Relaxed structures: Fm-3m CaSe(100) on F-43m CuI(100)

2 cells of CaSe(100) on 2 of CuI(100), with [010] along [001]; the film is strained by +1.1% and +1.1% in the plane and −0.2% along its normal. The learned potential PET-MAD placed the film on the substrate, for up to three pairs of terminations. DFT then relaxed up to 6 Å on each side of the interface, with the rest of the substrate held and the rest of the film rigid, and the same atoms of each slab alone.

The interface (14 Ca, 14 Cu, 14 I and 14 Se atoms), relaxed in r2SCAN+rVV10:
56
Lattice="4.2321 4.2321 0 -4.2321 4.2321 0 0 0 53.76" pbc="T T F"
I -0.122 2.044 7.39
I 0.113 6.284 7.402
Cu 2.108 2.865 8.2
Cu 0.019 4.155 8.885
Cu -0.026 8.394 8.891
I -2.119 4.219 10.49
I 2.112 4.225 10.546
Cu -2.116 2.116 12.014
Cu 2.116 2.116 12.014
I 0 2.116 13.511
I 0 6.348 13.511
Cu 0 0 15.007
Cu 0 4.232 15.007
I -2.116 4.232 16.503
I 2.116 4.232 16.503
Cu -2.116 2.116 17.999
Cu 2.116 2.116 17.999
I 0 2.116 19.496
I 0 6.348 19.496
Cu 0 0 20.992
Cu 0 4.232 20.992
I -2.113 4.231 22.483
I 2.114 4.232 22.472
Cu -2.1 2.103 23.986
Cu -2.099 6.352 23.973
I 0.017 2.068 25.456
I 0.013 6.394 25.455
Cu -0.79 4.226 26.543
Se 2.3 4.245 28.646
Se -1.888 4.252 28.61
Ca 0.215 2.1 28.682
Ca 0.224 6.399 28.68
Se 0.243 2.124 31.597
Ca -1.853 4.252 31.606
Ca 2.345 4.251 31.558
Se 0.243 6.381 31.596
Ca 0.239 2.138 34.537
Se -1.877 4.254 34.537
Se 2.355 4.254 34.537
Ca 0.239 6.37 34.537
Se 0.239 2.138 37.492
Ca -1.877 4.254 37.492
Ca 2.355 4.254 37.492
Se 0.239 6.37 37.492
Ca 0.239 2.138 40.448
Se -1.877 4.254 40.448
Se 2.355 4.254 40.448
Ca 0.239 6.37 40.448
Se 0.237 2.137 43.376
Ca -1.876 4.254 43.417
Ca 2.356 4.254 43.417
Se 0.237 6.369 43.376
Ca 0.24 2.137 46.26
Ca 0.24 6.369 46.26
Se -1.877 4.253 46.37
Se 2.355 4.253 46.37

The strained slab of Fm-3m CaSe(100) alone (14 Ca and 14 Se atoms), relaxed in r2SCAN+rVV10:
28
Lattice="4.2321 4.2321 0 -4.2321 4.2321 0 0 0 32" pbc="T T F"
Se -1.874 4.252 7.12
Se 2.358 4.25 7.122
Ca 0.241 2.134 7.232
Ca 0.243 6.367 7.234
Se 0.241 2.135 10.115
Ca -1.875 4.25 10.073
Ca 2.356 4.25 10.076
Se 0.239 6.368 10.116
Ca 0.239 2.138 13.047
Se -1.877 4.254 13.047
Se 2.355 4.254 13.047
Ca 0.239 6.37 13.047
Se 0.239 2.138 16.002
Ca -1.877 4.254 16.002
Ca 2.355 4.254 16.002
Se 0.239 6.37 16.002
Ca 0.239 2.138 18.958
Se -1.877 4.254 18.958
Se 2.355 4.254 18.958
Ca 0.239 6.37 18.958
Se 0.237 2.137 21.886
Ca -1.876 4.254 21.927
Ca 2.356 4.254 21.927
Se 0.237 6.369 21.886
Ca 0.24 2.137 24.77
Ca 0.24 6.369 24.77
Se -1.877 4.253 24.88
Se 2.355 4.253 24.88

The interface (14 Ca, 14 Cu, 14 I and 14 Se atoms), relaxed in r2SCAN+rVV10:
56
Lattice="4.2321 4.2321 0 -4.2321 4.2321 0 0 0 56" pbc="T T F"
I -0.016 2.108 6.719
Cu -0.004 0.801 8.822
Cu -0.004 3.424 8.817
I -2.119 4.234 10.039
I 2.111 4.23 10.039
Cu -2.106 6.347 11.545
Cu 2.11 6.347 11.541
I 0 2.116 13.045
I 0 6.348 13.045
Cu 0 0 14.541
Cu 0 4.232 14.541
I -2.116 4.232 16.037
I 2.116 4.232 16.037
Cu -2.116 2.116 17.534
Cu 2.116 2.116 17.534
I 0 2.116 19.03
I 0 6.348 19.03
Cu 0 0 20.526
Cu 0 4.232 20.526
I -2.116 4.232 22.022
I 2.116 4.232 22.022
Cu -2.103 2.114 23.517
Cu -2.103 6.36 23.53
I 0.003 2.076 25.027
I 0.024 6.315 25.027
Cu -3.402 4.14 26.258
Cu -0.786 4.14 26.253
I -2.09 4.653 28.291
Se 0.08 1.379 31.506
Se 0.089 5.61 31.5
Ca -2.031 3.478 31.603
Ca 2.201 3.493 31.626
Ca 0.086 1.376 34.467
Se -2.03 3.493 34.497
Se 2.203 3.492 34.501
Ca 0.087 5.608 34.465
Se 0.086 1.374 37.429
Ca -2.03 3.49 37.429
Ca 2.202 3.49 37.429
Se 0.086 5.606 37.429
Ca 0.086 1.374 40.385
Se -2.03 3.49 40.385
Se 2.202 3.49 40.385
Ca 0.086 5.606 40.385
Se 0.086 1.374 43.34
Ca -2.03 3.49 43.34
Ca 2.202 3.49 43.34
Se 0.086 5.606 43.34
Ca 0.087 1.374 46.31
Se -2.032 3.49 46.268
Se 2.2 3.49 46.268
Ca 0.087 5.606 46.31
Ca -2.029 3.489 49.152
Ca 2.203 3.489 49.152
Se 0.086 1.373 49.263
Se 0.086 5.605 49.263
